Relaxed structures: Cmcm Sr3Sn2O7(100) on F-43m InP(100)

1 cell of Sr3Sn2O7(100) on 2 of InP(100), with [010] along [001]; the film is strained by +3.1% and +1.6% in the plane and −1.4% along its normal. The learned potential PET-MAD placed the film on the substrate, for up to three pairs of terminations. DFT then relaxed up to 6 Å on each side of the interface, with the rest of the substrate held and the rest of the film rigid, and the same atoms of each slab alone.

The interface (16 In, 28 O, 16 P, 8 Sn and 12 Sr atoms), relaxed in r2SCAN+rVV10:
80
Lattice="4.162 4.162 0 -4.162 4.162 0 0 0 56" pbc="T T F"
In -0.001 0.005 7.135
P 0.001 2.387 7.343
P 0.001 5.946 7.341
In -2.08 6.242 8.896
In 2.078 6.242 8.896
P -2.088 4.161 10.384
P 2.088 4.16 10.384
In 0 0 11.847
In 0 4.162 11.847
P 0 2.081 13.319
P 0 6.243 13.319
In -2.081 2.081 14.79
In 2.081 2.081 14.79
P -2.081 4.162 16.262
P 2.081 4.162 16.262
In 0 0 17.733
In 0 4.162 17.733
P 0 2.081 19.205
P 0 6.243 19.205
In -2.081 2.081 20.676
In 2.081 2.081 20.676
P -2.081 4.162 22.148
P 2.081 4.162 22.148
In 0 0 23.619
In 0 4.162 23.619
P 0.012 2.089 25.108
P -0.007 6.236 25.072
In 2.052 6.187 26.545
In -2.045 6.194 26.585
P -2.354 4.113 28.117
P 2.37 4.158 28.093
In 0.01 3.897 28.692
O 0.26 3.362 30.771
O -0.167 6.837 30.892
Sr 1.917 5.445 31.008
Sr -2.218 5.488 30.979
O -0.258 1.113 32.522
O -2.088 3.466 32.567
Sn -0.04 3.204 32.823
Sn -0.034 7.336 32.797
O 2.031 2.954 33.077
O 0.233 5.232 33.172
O -0.354 2.87 34.805
Sr 2.13 5.148 34.819
Sr -2.038 5.188 34.789
O 0.197 7.679 34.785
O 2.062 3.138 36.498
O -0.016 5.22 36.49
Sn -0.024 3.131 36.788
Sn -0.013 7.308 36.788
O -0.017 1.058 37.034
O -2.099 3.137 37.022
Sr 2.004 5.162 38.547
Sr -2.041 5.272 38.547
O 0.21 3.378 38.788
O -0.248 7.06 38.788
O -2.335 4.984 40.911
O 2.293 5.46 40.91
Sr -0.076 3.081 41.152
Sr 0.043 7.353 41.152
O 2.067 3.14 42.668
O -0.018 5.218 42.674
Sn -2.094 5.228 42.91
Sn 2.057 5.213 42.91
O -0.018 1.058 43.203
O -2.099 3.14 43.208
Sr -0.032 3.121 44.891
O 1.773 4.91 44.902
O -1.814 5.533 44.902
Sr -0.007 7.319 44.889
O -0.02 1.051 46.596
O -2.093 3.138 46.576
Sn -2.091 5.231 46.898
Sn 2.05 5.209 46.898
O -0.021 5.226 47.127
O 2.053 3.139 47.154
Sr -0.126 3.052 48.606
Sr 0.082 7.39 48.606
O -2.345 4.946 48.868
O 2.301 5.492 48.869

The strained slab of Cmcm Sr3Sn2O7(100) alone (28 O, 8 Sn and 12 Sr atoms), relaxed in r2SCAN+rVV10:
48
Lattice="4.162 4.162 0 -4.162 4.162 0 0 0 32" pbc="T T F"
O 0.311 3.317 6.979
O -0.194 6.96 6.98
Sr 1.79 5.303 7.199
Sr -2.188 5.485 7.198
O -0.346 1.075 8.71
O -2.12 3.467 8.721
Sn -0.058 3.159 8.951
Sn -0.043 7.339 8.951
O 2.043 2.873 9.254
O 0.242 5.237 9.261
O -0.372 2.897 10.944
O 0.208 7.665 10.945
Sr 2.125 5.14 10.965
Sr -2.021 5.155 10.963
O -0.015 5.219 12.643
O 2.064 3.137 12.651
Sn -0.023 3.13 12.941
Sn -0.012 7.307 12.941
O -0.015 1.056 13.187
O -2.098 3.135 13.175
Sr 2.006 5.161 14.699
Sr -2.039 5.271 14.7
O 0.211 3.377 14.941
O -0.246 7.059 14.941
O -2.334 4.982 17.063
O 2.295 5.458 17.063
Sr -0.075 3.079 17.305
Sr 0.044 7.352 17.305
O 2.068 3.139 18.82
O -0.017 5.216 18.826
Sn -2.092 5.226 19.063
Sn 2.059 5.212 19.063
O -0.017 1.057 19.355
O -2.098 3.138 19.36
Sr -0.031 3.119 21.044
Sr -0.006 7.317 21.042
O 1.774 4.908 21.055
O -1.813 5.532 21.055
O -0.019 1.049 22.749
O -2.092 3.137 22.729
Sn -2.09 5.23 23.05
Sn 2.052 5.207 23.051
O 2.054 3.138 23.307
O -0.02 5.224 23.279
Sr -0.124 3.051 24.759
Sr 0.083 7.389 24.759
O -2.343 4.945 25.021
O 2.302 5.491 25.021

The interface (16 In, 28 O, 16 P, 8 Sn and 12 Sr atoms), relaxed in r2SCAN+rVV10:
80
Lattice="4.162 4.162 0 -4.162 4.162 0 0 0 56" pbc="T T F"
P 0.004 6.188 6.538
In -1.606 6.25 8.361
In 1.603 6.253 8.371
P -2.086 4.17 9.772
P 2.081 4.167 9.769
In -0.003 0.025 11.267
In -0.002 4.137 11.263
P 0 2.081 12.732
P 0 6.243 12.732
In -2.081 2.081 14.203
In 2.081 2.081 14.203
P -2.081 4.162 15.675
P 2.081 4.162 15.675
In 0 0 17.146
In 0 4.162 17.146
P 0 2.081 18.618
P 0 6.243 18.618
In -2.081 2.081 20.089
In 2.081 2.081 20.089
P -2.081 4.162 21.561
P 2.081 4.162 21.561
In 0 0 23.032
In 0 4.162 23.032
P 0 2.081 24.504
P 0 6.243 24.504
In -2.042 2.05 25.977
In 2.038 2.049 25.987
P -1.932 4.136 27.462
P 1.919 4.151 27.457
In -0.004 7.971 28.58
In -0.016 5.101 29.015
P -0.403 1.578 30.125
O -0.161 4.895 31.395
O 0.601 1.395 31.522
Sr 1.961 3.444 31.475
Sr -2.231 3.416 31.561
O -0.229 7.413 33.094
O 2.125 5.583 33.159
Sn 0.004 5.317 33.392
Sn 0.018 1.175 33.486
O 0.26 3.235 33.743
O -2.063 5.07 33.745
O -0.316 0.863 35.435
Sr 2.173 3.134 35.415
Sr -1.977 3.168 35.426
O 0.263 5.67 35.395
O 0.044 3.215 37.113
O -2.04 5.295 37.122
Sn 0.036 1.126 37.411
Sn 0.047 5.303 37.411
O 2.123 5.294 37.646
O 0.043 7.377 37.657
Sr 2.064 3.157 39.17
Sr -1.981 3.267 39.17
O 0.27 1.373 39.411
O -0.188 5.055 39.411
O -2.276 2.979 41.534
O 2.353 3.454 41.533
Sr -0.017 1.076 41.776
Sr 0.103 5.348 41.776
O 0.042 3.213 43.297
O -2.035 5.297 43.291
Sn -2.034 3.223 43.533
Sn 2.117 3.208 43.533
O 2.123 5.297 43.831
O 0.042 7.377 43.826
Sr 0.028 1.115 45.514
O 1.832 2.904 45.526
O -1.754 3.528 45.526
Sr 0.053 5.313 45.513
O 2.129 5.295 47.199
O 0.04 7.37 47.219
Sn -2.031 3.226 47.521
Sn 2.11 3.204 47.522
O 0.038 3.22 47.75
O -2.05 5.296 47.778
Sr -0.066 1.047 49.229
Sr 0.142 5.385 49.229
O -2.285 2.941 49.491
O 2.361 3.487 49.492
